Relaxed crystal structures

NaLa6OsI12 (R-3), relaxed in r2SCAN+rVV10:
{"group": "R-3", "cell": {"a": 16.133, "c": 11.001}, "sites": [["Na", "3a", 0, 0, 0], ["La", "18f", 0.0455, 0.1621, 0.3481], ["Os", "3b", 0, 0, 0.5], ["I", "18f", 0.0195, 0.5882, 0.1653], ["I", "18f", 0.0514, 0.1829, 0.8367]]}

La2Os2Be5I (P-3m1), relaxed in r2SCAN+rVV10:
{"group": "P-3m1", "cell": {"a": 4.221, "c": 11.632}, "sites": [["Be", "3e", 0.5, 0, 0], ["Os", "2c", 0, 0, 0.1145], ["Be", "2d", "1/3", "2/3", 0.1473], ["La", "2d", "1/3", "2/3", 0.72], ["I", "1b", 0, 0, 0.5]]}

La2Os2Be2I (I4/mmm), relaxed in r2SCAN+rVV10:
{"group": "I4/mmm", "cell": {"a": 4.266, "c": 17.398}, "sites": [["Os", "4d", 0, 0.5, 0.25], ["Be", "4e", 0, 0, 0.206], ["La", "4e", 0, 0, 0.3698], ["I", "2a", 0, 0, 0]]}

La2Os4Be4I (I4/mmm), relaxed in r2SCAN+rVV10:
{"group": "I4/mmm", "cell": {"a": 4.125, "c": 23.009}, "sites": [["Os", "8g", 0, 0.5, 0.1923], ["Be", "4e", 0, 0, 0.1529], ["Be", "4e", 0, 0, 0.2552], ["La", "4e", 0, 0, 0.4016], ["I", "2a", 0, 0, 0]]}

La4OsI5 (C2/m), relaxed in r2SCAN+rVV10:
{"group": "C2/m", "cell": {"a": 19.5, "b": 4.381, "c": 9.284, "beta": 104.34}, "sites": [["Os", "2a", 0, 0, 0], ["La", "4i", 0.1408, 0, 0.0739], ["La", "4i", 0.5012, 0, 0.2161], ["I", "2c", 0, 0, 0.5], ["I", "4i", 0.6725, 0, 0.3481], ["I", "4i", 0.3269, 0, 0.175]]}

LaOs2Be2 (I4/mmm), relaxed in r2SCAN+rVV10:
{"group": "I4/mmm", "cell": {"a": 4.201, "c": 9.442}, "sites": [["La", "2a", 0, 0, 0], ["Os", "4d", 0, 0.5, 0.25], ["Be", "4e", 0, 0, 0.3328]]}

CaLa2Os2Be2 (I4/mmm), relaxed in r2SCAN+rVV10:
{"group": "I4/mmm", "cell": {"a": 4.314, "c": 18.148}, "sites": [["Os", "4d", 0, 0.5, 0.25], ["Be", "4e", 0, 0, 0.2051], ["La", "4e", 0, 0, 0.3625], ["Ca", "2a", 0, 0, 0]]}
